Relaxed structures: C2/m PaOBr3(10-1) on Pnma Nd2S3(100)

1 cell of PaOBr3(10-1) on 1 of Nd2S3(100), with [010] along [010]; the film is strained by +1.9% and +1.1% in the plane and −3.5% along its normal. The learned potential PET-MAD placed the film on the substrate, for up to three pairs of terminations. DFT then relaxed up to 6 Å on each side of the interface, with the rest of the substrate held and the rest of the film rigid, and the same atoms of each slab alone.

The interface (24 Br, 24 Nd, 8 O, 8 Pa and 36 S atoms), relaxed in r2SCAN+rVV10:
100
Lattice="4.0437 0 0 0 15.6202 0 0 0 57.6" pbc="T T F"
S 1.01 9.931 7.181
S 3.029 14.542 7.693
S 1.015 3.227 8.043
Nd 1.007 12.523 8.195
Nd 3.033 8.676 8.697
Nd 1.01 0.671 9.003
S 1.01 6.68 9.329
Nd 3.034 4.405 9.57
S 3.034 11.309 9.817
S 3.031 1.632 10.762
S 1.013 13.93 10.898
S 3.032 8.778 11.708
S 1.012 4.423 11.903
Nd 1.011 10.986 11.951
Nd 3.033 14.932 12.617
Nd 1.011 7.121 12.891
Nd 3.033 3.189 13.571
S 3.033 12.198 13.56
S 1.011 1.05 13.705
S 3.033 6.103 14.583
S 1.011 9.517 14.72
S 3.033 14.57 15.597
S 1.011 3.422 15.742
Nd 1.011 12.431 15.731
Nd 3.033 8.499 16.411
Nd 1.011 0.689 16.63
Nd 3.033 4.621 17.31
S 3.033 11.232 17.299
S 1.011 6.76 17.444
S 3.033 1.707 18.322
S 1.011 13.913 18.459
S 3.033 8.86 19.336
S 1.011 4.388 19.481
Nd 1.011 10.999 19.47
Nd 3.033 14.931 20.15
Nd 1.011 7.121 20.369
Nd 3.033 3.189 21.049
S 3.033 12.198 21.038
S 1.011 1.05 21.183
S 3.033 6.103 22.06
S 1.011 9.517 22.198
S 3.033 14.57 23.075
S 1.011 3.422 23.22
Nd 1.011 12.431 23.209
Nd 3.033 8.499 23.889
Nd 1.011 0.679 24.122
Nd 3.033 4.655 24.738
S 3.033 11.243 24.792
S 1.011 6.796 24.926
S 3.033 1.673 25.791
S 1.011 13.993 26.038
S 1.012 4.328 26.805
S 3.034 8.865 26.931
Nd 1.011 11.031 26.978
Nd 3.033 15.029 27.74
Nd 1.013 6.94 27.884
Nd 3.034 3.174 28.381
S 3.033 12.258 28.507
S 1.012 1.246 28.854
S 3.035 5.782 29.369
Br 1.01 9.765 29.814
Br 3.036 14.564 30.735
Pa 3.035 11.747 31.211
O 1.013 12.193 31.861
Br 3.034 9.516 32.708
O 3.035 12.739 33.316
Br 1.015 0.118 33.413
Pa 1.014 13.167 34.088
Br 1.018 5.882 34.999
Br 3.039 2.64 35.196
Br 1.014 10.926 35.488
Br 3.036 14.064 36.036
Pa 1.015 3.97 36.872
Br 3.036 8.651 37.491
O 3.039 4.506 37.559
O 1.015 5.888 38.283
Br 1.026 1.757 38.356
Pa 3.037 6.428 38.962
Br 3.038 14.32 39.73
Br 1.014 11.006 39.772
Br 3.042 4.392 40.735
Br 1.023 7.715 40.679
Pa 3.037 12.279 41.49
Br 1.014 1.339 42.11
O 1.017 12.814 42.178
O 3.037 14.196 42.902
Br 3.048 10.066 42.974
Pa 1.015 14.737 43.58
Br 1.017 7.29 44.301
Br 3.019 3.938 44.37
Br 3.045 0.415 45.335
Br 1.028 12.765 45.407
Pa 0.999 5.298 46.067
O 3.02 5.85 46.747
Br 3.036 9.591 46.809
Br 1.021 3.163 47.675
O 1 6.935 47.826
Pa 3.021 7.503 48.473
Br 1.011 8.932 50.146
Br 3.046 5.517 50.253

The strained slab of C2/m PaOBr3(10-1) alone (24 Br, 8 O and 8 Pa atoms), relaxed in r2SCAN+rVV10:
40
Lattice="4.0437 0 0 0 15.6202 0 0 0 33.6" pbc="T T F"
Br 3.035 13.366 6.768
Br 1.015 10.012 6.929
Pa 3.036 11.414 8.572
O 1.014 11.964 9.239
Br 1.015 0.049 9.352
Br 3.036 9.326 10.218
O 3.036 12.984 10.241
Pa 1.014 13.523 10.924
Br 1.027 6.02 11.587
Br 3.049 2.794 11.726
Br 3.035 14.851 12.612
Br 1.015 11.565 12.713
Pa 1.025 4.088 13.439
O 3.048 4.624 14.126
Br 3.045 8.768 14.058
Br 1.036 1.875 14.923
O 1.024 6.005 14.851
Pa 3.046 6.546 15.529
Br 1.023 11.123 16.339
Br 3.047 14.438 16.297
Br 1.033 7.833 17.246
Br 3.052 4.51 17.302
Pa 3.047 12.396 18.057
Br 1.023 1.457 18.677
O 1.027 12.932 18.745
Br 3.058 10.183 19.541
O 3.046 14.314 19.469
Pa 1.025 14.855 20.147
Br 3.029 4.056 20.937
Br 1.027 7.408 20.868
Br 3.055 0.533 21.902
Br 1.038 12.883 21.974
Pa 1.008 5.415 22.634
O 3.03 5.968 23.314
Br 3.045 9.709 23.376
Br 1.03 3.28 24.243
O 1.009 7.053 24.393
Pa 3.031 7.621 25.04
Br 1.02 9.05 26.713
Br 3.055 5.635 26.82
